Relaxed structures from a DFT study of C on As's site at the As core of the Lomer edge dislocation in GaAs (F-43m)

They can include metastable forms and reference structures, such as a clean host or a free molecule. Learned potentials proposed many of the starting structures, and made any amorphous part.

The defect in the dipole's cell (As279CGa280, charge -1), relaxed in r2SCAN:
560
Lattice="19.9079 -20.1493 -2.0116 19.9108 20.1493 1.9971 0 0 16.0337" pbc="T T T"
Ga 19.867 -17.989 -0.007
As 21.997 -16.568 -0.008
As 17.99 -16.493 -0.008
Ga 24.427 -12.284 -0.01
Ga 16.544 -12.173 -0.006
Ga 20.434 -12.249 -0.008
Ga 12.624 -12.009 -0.005
As 26.509 -10.884 -0.01
As 18.52 -10.764 -0.007
As 22.45 -10.812 -0.009
As 10.621 -10.682 -0.004
As 14.634 -10.698 -0.006
Ga 8.636 -6.683 -0.003
Ga 12.597 -6.679 -0.005
Ga 16.497 -6.57 -0.006
Ga 20.365 -6.483 -0.008
Ga 24.381 -6.466 -0.01
Ga 28.475 -6.372 -0.01
Ga 32.581 -6.371 -0.012
As 10.615 -5.364 -0.004
As 6.73 -5.228 -0.003
As 14.503 -5.228 -0.005
As 18.354 -5.041 -0.007
As 22.317 -5.032 -0.008
As 26.361 -4.971 -0.01
As 34.688 -4.964 -0.01
As 30.529 -4.847 -0.01
Ga 9.396 -1.238 -0.004
Ga 11.832 -1.239 -0.004
Ga 5.543 -0.822 -0.001
Ga 15.681 -0.824 -0.006
Ga 1.522 -0.733 0.002
Ga 19.7 -0.744 -0.007
Ga 23.746 -0.697 -0.008
Ga 27.863 -0.601 -0.006
Ga 33.238 -0.567 -0.009
Ga 37.283 -0.642 0.015
As 19.537 -19.396 1.996
Ga 18.271 -15.081 1.98
Ga 22.241 -15.142 1.992
As 20.318 -13.67 1.996
As 24.337 -13.739 1.993
As 16.391 -13.594 1.954
Ga 18.522 -9.374 1.997
Ga 22.452 -9.367 1.995
Ga 26.5 -9.392 1.994
Ga 30.525 -9.399 1.993
Ga 10.62 -9.345 2
Ga 14.624 -9.347 1.988
As 8.612 -8.024 2.002
As 12.625 -8.022 1.998
As 16.574 -7.94 1.997
As 20.463 -7.908 1.997
As 24.463 -7.928 1.994
As 28.512 -7.873 1.993
Ga 10.614 -4.032 2
Ga 6.844 -3.866 2.001
Ga 14.386 -3.866 1.999
Ga 18.162 -3.628 1.997
Ga 22.135 -3.598 1.996
Ga 26.234 -3.512 1.994
Ga 34.813 -3.5 1.992
Ga 30.549 -3.345 1.993
As 8.79 -2.513 2
As 12.439 -2.514 2
As 5.118 -2.217 2.003
As 16.111 -2.216 1.998
As 20.051 -2.151 1.997
As 24.065 -2.119 1.996
As 36.977 -2.104 1.991
As 28.24 -2.018 1.994
As 32.827 -1.991 1.992
Ga 8.165 1.91 2.002
Ga 13.05 1.909 1.999
Ga 4.017 2.102 2.004
Ga 17.187 2.097 1.997
Ga 21.209 2.146 1.996
Ga 25.164 2.211 1.996
Ga 35.64 2.497 1.99
Ga 28.853 2.691 1.994
Ga 32.515 2.924 1.992
As 10.611 3.106 2
As 6.219 3.466 2.002
As 14.995 3.466 1.998
As 19.107 3.582 1.997
As 23.089 3.635 1.996
As 26.814 3.93 1.994
C 34.242 3.905 1.992
As 30.577 4.291 1.993
Ga 8.598 7.719 2.001
Ga 12.633 7.72 1.999
Ga 16.71 7.867 1.998
Ga 20.703 7.901 1.996
Ga 24.598 8.008 1.994
Ga 28.512 8.173 1.994
As 10.616 9.244 2
As 14.63 9.267 1.999
As 18.688 9.339 1.998
As 22.61 9.398 1.995
As 26.503 9.473 1.994
Ga 24.642 13.588 1.995
Ga 16.757 13.691 2
Ga 20.766 13.682 1.997
As 18.816 15.132 1.999
As 22.783 15.115 1.996
Ga 34.348 5.069 3.642
As 35.399 0.889 3.943
As 31.84 1.427 3.938
Ga 19.93 -17.993 3.999
As 22.035 -16.564 3.999
As 18.055 -16.507 3.989
Ga 20.43 -12.252 3.998
Ga 24.424 -12.285 3.997
Ga 16.505 -12.201 3.957
Ga 12.662 -12.042 3.961
As 26.507 -10.884 3.997
As 18.498 -10.79 3.985
As 22.446 -10.813 3.999
As 10.644 -10.713 3.987
As 14.635 -10.691 3.993
Ga 8.636 -6.682 4.006
Ga 12.598 -6.681 4.002
Ga 16.495 -6.572 4.001
Ga 20.365 -6.483 4
Ga 24.381 -6.467 3.998
Ga 28.475 -6.372 3.997
Ga 32.582 -6.371 3.997
As 10.616 -5.366 4.004
As 6.73 -5.228 4.006
As 14.503 -5.228 4.003
As 18.353 -5.043 4.001
As 22.317 -5.032 4
As 26.361 -4.971 3.997
As 34.688 -4.964 3.994
As 30.529 -4.847 3.996
Ga 9.396 -1.238 4.004
Ga 11.832 -1.24 4.005
Ga 5.544 -0.823 4.007
Ga 15.681 -0.825 4.002
Ga 1.522 -0.733 4.005
Ga 19.7 -0.744 4.001
Ga 23.746 -0.697 4
Ga 27.864 -0.601 3.993
Ga 33.239 -0.567 3.994
Ga 37.283 -0.642 3.967
As 7.744 0.527 4.007
As 13.482 0.528 4.003
As 3.666 0.694 4.008
As 17.558 0.693 4.001
As 21.596 0.743 4
As 25.645 0.816 4
As 29.347 1.358 3.985
Ga 10.613 4.633 4.003
Ga 6.393 4.91 4.005
Ga 14.832 4.91 4.002
Ga 18.888 5.008 4.001
Ga 22.858 5.052 3.999
Ga 26.69 5.303 3.995
Ga 30.539 5.598 3.988
As 8.577 6.213 4.004
As 12.651 6.213 4.003
As 16.796 6.412 4.002
As 20.817 6.476 4
As 24.672 6.629 3.997
As 28.518 6.84 3.998
As 32.604 6.756 3.955
Ga 14.64 10.76 4.003
Ga 18.685 10.787 4.002
Ga 22.609 10.793 3.999
Ga 26.515 10.817 3.999
As 16.675 12.226 4.003
As 24.563 12.219 3.999
As 12.63 12.278 4.004
As 20.668 12.255 4.001
Ga 22.974 16.529 4.001
Ga 18.997 16.568 4.002
As 21.085 18.005 4.001
As 34.281 3.963 5.893
As 19.545 -19.399 6.003
Ga 18.283 -15.103 5.996
Ga 22.25 -15.142 6.003
As 20.321 -13.675 6.003
As 24.342 -13.737 6.003
As 16.467 -13.528 5.998
Ga 10.631 -9.363 5.994
Ga 14.624 -9.35 6
Ga 18.513 -9.389 5.992
Ga 22.451 -9.369 6.002
Ga 26.499 -9.393 6.001
Ga 30.525 -9.4 6.001
As 8.621 -8.037 6.003
As 12.625 -8.027 6.004
As 16.573 -7.944 6.003
As 20.456 -7.917 5.999
As 24.461 -7.929 6.002
As 28.511 -7.873 6.001
Ga 10.615 -4.034 6.009
Ga 6.845 -3.868 6.011
Ga 14.386 -3.869 6.009
Ga 18.16 -3.631 6.005
Ga 22.132 -3.601 6.005
Ga 26.231 -3.513 6
Ga 34.819 -3.498 5.994
Ga 30.537 -3.349 6
As 8.791 -2.515 6.008
As 12.439 -2.516 6.009
As 5.119 -2.218 6.011
As 16.11 -2.218 6.007
As 20.049 -2.152 6.006
As 24.061 -2.12 6.004
As 36.971 -2.082 5.978
As 28.234 -2.015 5.999
As 32.82 -1.999 5.988
Ga 8.176 1.91 6.01
Ga 13.05 1.91 6.007
Ga 4.043 2.1 6.011
Ga 17.183 2.097 6.005
Ga 21.199 2.145 6.004
Ga 25.142 2.205 6.002
Ga 35.887 2.213 5.987
Ga 28.815 2.686 5.985
Ga 32.282 2.685 5.992
As 10.615 3.107 6.008
As 6.234 3.467 6.009
As 14.994 3.466 6.007
As 19.101 3.583 6.005
As 23.076 3.636 6.004
As 26.783 3.93 5.999
As 30.54 4.284 5.992
Ga 8.597 7.719 6.008
Ga 12.633 7.72 6.008
Ga 16.711 7.867 6.006
Ga 20.704 7.901 6.004
Ga 24.601 8.007 6.002
Ga 28.516 8.17 6
As 10.615 9.243 6.008
As 14.63 9.267 6.007
As 18.689 9.339 6.006
As 22.612 9.397 6.003
As 26.507 9.471 6.003
Ga 24.642 13.588 6.003
Ga 16.758 13.691 6.006
Ga 20.767 13.682 6.006
As 18.816 15.132 6.004
As 22.783 15.114 6.005
Ga 19.938 -18.001 8.009
As 22.037 -16.565 8.008
As 18.065 -16.509 8.009
Ga 20.434 -12.256 8.009
Ga 24.428 -12.284 8.007
Ga 16.536 -12.16 8.011
Ga 12.639 -11.998 8.012
As 26.509 -10.883 8.006
As 18.522 -10.766 8.01
As 22.448 -10.814 8.007
As 10.624 -10.687 8.013
As 14.638 -10.686 8.011
Ga 8.644 -6.697 8.013
Ga 12.597 -6.688 8.011
Ga 16.495 -6.578 8.011
Ga 20.358 -6.495 8.008
Ga 24.379 -6.468 8.006
Ga 28.471 -6.374 8.005
Ga 32.582 -6.372 8.004
As 10.617 -5.369 8.012
As 6.737 -5.238 8.013
As 14.502 -5.234 8.012
As 18.351 -5.046 8.009
As 22.31 -5.039 8.008
As 26.359 -4.972 8.005
As 34.689 -4.963 7.999
As 30.526 -4.849 8.003
Ga 9.397 -1.239 8.012
Ga 11.832 -1.24 8.012
Ga 5.547 -0.823 8.015
Ga 15.679 -0.825 8.01
Ga 1.529 -0.737 8.015
Ga 19.694 -0.745 8.009
Ga 23.733 -0.699 8.008
Ga 37.308 -0.686 7.999
Ga 27.833 -0.614 8.005
Ga 33.228 -0.611 8.003
As 7.747 0.528 8.014
As 13.481 0.528 8.011
As 3.672 0.694 8.016
As 17.555 0.693 8.009
As 21.588 0.743 8.008
As 25.627 0.816 8.008
As 35.419 0.829 8.001
As 29.288 1.354 8.001
As 31.773 1.355 8.001
Ga 10.615 4.633 8.012
Ga 6.398 4.911 8.014
Ga 14.831 4.91 8.011
Ga 18.886 5.008 8.009
Ga 22.855 5.053 8.008
Ga 26.686 5.303 8.004
Ga 34.371 5.284 7.952
Ga 30.53 5.573 7.999
As 8.579 6.214 8.013
As 12.651 6.214 8.012
As 16.796 6.413 8.011
As 20.815 6.477 8.009
As 24.669 6.63 8.006
As 28.52 6.836 8.005
As 32.543 6.826 7.998
Ga 14.641 10.759 8.012
Ga 18.686 10.787 8.01
Ga 22.611 10.792 8.008
Ga 26.517 10.815 8.007
As 16.676 12.226 8.01
As 24.565 12.218 8.007
As 12.63 12.277 8.012
As 20.669 12.254 8.009
Ga 22.973 16.53 8.008
Ga 18.991 16.579 8
As 21.085 18.008 8.006
As 19.545 -19.399 10.015
Ga 18.283 -15.103 10.023
Ga 22.25 -15.142 10.014
As 20.321 -13.675 10.015
As 24.342 -13.737 10.012
As 16.467 -13.528 10.024
Ga 10.63 -9.363 10.032
Ga 14.624 -9.35 10.022
Ga 18.513 -9.389 10.028
Ga 22.451 -9.369 10.012
Ga 26.499 -9.393 10.011
Ga 30.525 -9.399 10.01
As 8.62 -8.036 10.023
As 12.625 -8.026 10.019
As 16.573 -7.944 10.019
As 20.456 -7.917 10.018
As 24.462 -7.928 10.011
As 28.511 -7.873 10.01
Ga 10.615 -4.034 10.016
Ga 6.846 -3.869 10.014
Ga 14.386 -3.869 10.015
Ga 18.16 -3.631 10.013
Ga 22.13 -3.602 10.01
Ga 26.227 -3.516 10.01
Ga 34.824 -3.512 10.009
Ga 30.532 -3.357 10.009
As 8.791 -2.515 10.015
As 12.439 -2.516 10.016
As 5.121 -2.219 10.018
As 16.11 -2.218 10.014
As 20.048 -2.153 10.013
As 24.058 -2.121 10.011
As 36.983 -2.107 10.007
As 28.228 -2.02 10.01
As 32.823 -2.016 10.009
Ga 8.177 1.909 10.018
Ga 13.049 1.909 10.015
Ga 4.046 2.099 10.02
Ga 17.181 2.097 10.013
Ga 21.195 2.145 10.013
Ga 25.135 2.205 10.012
Ga 35.91 2.212 10.007
Ga 28.798 2.684 10.011
Ga 32.263 2.686 10.009
As 10.615 3.107 10.017
As 6.236 3.468 10.018
As 14.993 3.467 10.015
As 19.099 3.583 10.014
As 23.071 3.636 10.013
As 26.773 3.933 10.011
As 34.28 3.946 10.009
As 30.528 4.282 10.01
Ga 8.598 7.719 10.018
Ga 12.634 7.72 10.017
Ga 16.711 7.868 10.015
Ga 20.703 7.902 10.014
Ga 24.599 8.007 10.012
Ga 28.514 8.166 10.011
As 10.616 9.244 10.017
As 14.631 9.268 10.016
As 18.688 9.341 10.015
As 22.611 9.398 10.013
As 26.506 9.47 10.012
Ga 24.643 13.588 10.011
Ga 16.759 13.692 10.013
Ga 20.765 13.686 10.01
As 18.815 15.139 10.007
As 22.784 15.116 10.012
Ga 19.93 -17.993 12.019
As 22.035 -16.565 12.018
As 18.055 -16.507 12.029
Ga 20.43 -12.252 12.02
Ga 24.424 -12.285 12.017
As 26.507 -10.884 12.016
As 18.498 -10.79 12.035
As 22.446 -10.813 12.016
As 10.644 -10.712 12.039
As 14.635 -10.691 12.029
Ga 8.635 -6.682 12.021
Ga 12.598 -6.681 12.022
Ga 16.495 -6.572 12.022
Ga 20.365 -6.483 12.017
Ga 24.38 -6.467 12.016
Ga 28.472 -6.374 12.015
Ga 32.582 -6.371 12.015
As 10.615 -5.365 12.021
As 6.729 -5.228 12.021
As 14.502 -5.228 12.02
As 18.353 -5.043 12.018
As 22.316 -5.032 12.016
As 26.36 -4.971 12.016
As 34.688 -4.962 12.019
As 30.526 -4.849 12.016
Ga 9.397 -1.24 12.02
Ga 11.832 -1.241 12.02
Ga 5.548 -0.824 12.023
Ga 15.678 -0.825 12.018
Ga 1.529 -0.737 12.026
Ga 19.694 -0.745 12.017
Ga 23.733 -0.7 12.016
Ga 37.308 -0.686 12.016
Ga 27.832 -0.614 12.015
Ga 33.227 -0.611 12.014
As 7.747 0.527 12.022
As 13.481 0.528 12.019
As 3.672 0.694 12.024
As 17.555 0.693 12.017
As 21.588 0.743 12.017
As 25.627 0.816 12.016
As 35.418 0.829 12.013
As 29.289 1.353 12.02
As 31.774 1.357 12.017
Ga 10.615 4.633 12.021
Ga 6.398 4.91 12.023
Ga 14.831 4.91 12.02
Ga 18.886 5.008 12.019
Ga 22.855 5.053 12.018
Ga 26.687 5.303 12.019
Ga 30.531 5.573 12.021
As 8.579 6.213 12.022
As 12.651 6.214 12.021
As 16.796 6.412 12.019
As 20.815 6.477 12.018
As 24.669 6.629 12.017
As 28.52 6.836 12.016
As 32.543 6.826 12.02
Ga 14.642 10.761 12.02
Ga 18.685 10.79 12.019
Ga 22.608 10.796 12.017
Ga 26.516 10.816 12.016
As 16.675 12.23 12.02
As 24.564 12.219 12.015
As 12.63 12.279 12.021
As 20.666 12.261 12.018
Ga 22.976 16.529 12.017
Ga 19.002 16.564 12.018
As 21.088 18.006 12.017
Ga 16.505 -12.2 12.065
Ga 12.662 -12.041 12.063
Ga 34.372 5.284 12.065
As 19.536 -19.396 14.023
Ga 18.271 -15.081 14.038
Ga 22.241 -15.143 14.025
As 20.318 -13.67 14.021
As 24.337 -13.739 14.021
Ga 18.522 -9.374 14.024
Ga 22.452 -9.367 14.02
Ga 26.5 -9.392 14.019
Ga 30.525 -9.399 14.018
Ga 10.62 -9.344 14.025
Ga 14.624 -9.346 14.034
As 8.611 -8.024 14.024
As 12.625 -8.021 14.025
As 16.574 -7.94 14.025
As 20.463 -7.907 14.021
As 24.463 -7.928 14.02
As 28.512 -7.873 14.019
Ga 10.614 -4.032 14.025
Ga 6.843 -3.865 14.026
Ga 14.386 -3.866 14.025
Ga 18.161 -3.629 14.022
Ga 22.133 -3.598 14.021
Ga 26.231 -3.512 14.021
Ga 34.819 -3.498 14.024
Ga 30.536 -3.349 14.019
As 8.79 -2.513 14.025
As 12.439 -2.515 14.025
As 5.117 -2.216 14.028
As 16.11 -2.216 14.023
As 20.05 -2.151 14.022
As 24.062 -2.119 14.021
As 36.971 -2.082 14.038
As 28.234 -2.015 14.022
As 32.82 -1.999 14.03
Ga 8.176 1.909 14.027
Ga 13.05 1.909 14.024
Ga 4.043 2.099 14.029
Ga 17.183 2.097 14.022
Ga 21.199 2.145 14.022
Ga 25.142 2.205 14.023
Ga 35.887 2.214 14.027
Ga 28.816 2.685 14.036
Ga 32.283 2.686 14.027
As 10.614 3.106 14.025
As 6.234 3.467 14.027
As 14.994 3.466 14.024
As 19.101 3.583 14.022
As 23.076 3.636 14.022
As 26.784 3.929 14.023
As 30.54 4.284 14.027
Ga 8.597 7.719 14.027
Ga 12.633 7.72 14.025
Ga 16.711 7.868 14.023
Ga 20.704 7.902 14.022
Ga 24.6 8.008 14.021
Ga 28.516 8.17 14.021
As 10.615 9.244 14.025
As 14.63 9.268 14.024
As 18.688 9.34 14.023
As 22.611 9.398 14.02
As 26.506 9.471 14.019
Ga 24.641 13.589 14.02
Ga 16.758 13.692 14.027
Ga 20.764 13.686 14.026
As 18.813 15.14 14.03
As 22.782 15.116 14.022
As 16.391 -13.594 14.068
As 34.282 3.964 14.124
As 7.744 0.527 16.031
As 13.482 0.528 16.028
As 3.666 0.694 16.033
As 17.558 0.693 16.026
As 21.596 0.743 16.025
As 25.645 0.817 16.026
As 29.348 1.356 16.036
Ga 10.613 4.633 16.03
Ga 6.394 4.91 16.032
Ga 14.832 4.91 16.028
Ga 18.888 5.008 16.027
Ga 22.858 5.052 16.027
Ga 26.69 5.303 16.026
Ga 30.539 5.599 16.032
As 8.577 6.213 16.031
As 12.651 6.213 16.029
As 16.796 6.412 16.028
As 20.817 6.476 16.026
As 24.671 6.629 16.025
As 28.518 6.84 16.023
Ga 14.641 10.76 16.029
Ga 18.685 10.787 16.028
Ga 22.609 10.794 16.025
Ga 26.515 10.817 16.024
As 16.675 12.226 16.029
As 24.563 12.219 16.024
As 12.63 12.277 16.029
As 20.667 12.255 16.026
Ga 22.973 16.53 16.027
Ga 18.99 16.58 16.037
As 21.084 18.008 16.029
As 35.398 0.889 16.07
As 31.841 1.429 16.08
As 32.604 6.755 16.062
Ga 34.349 5.068 16.375
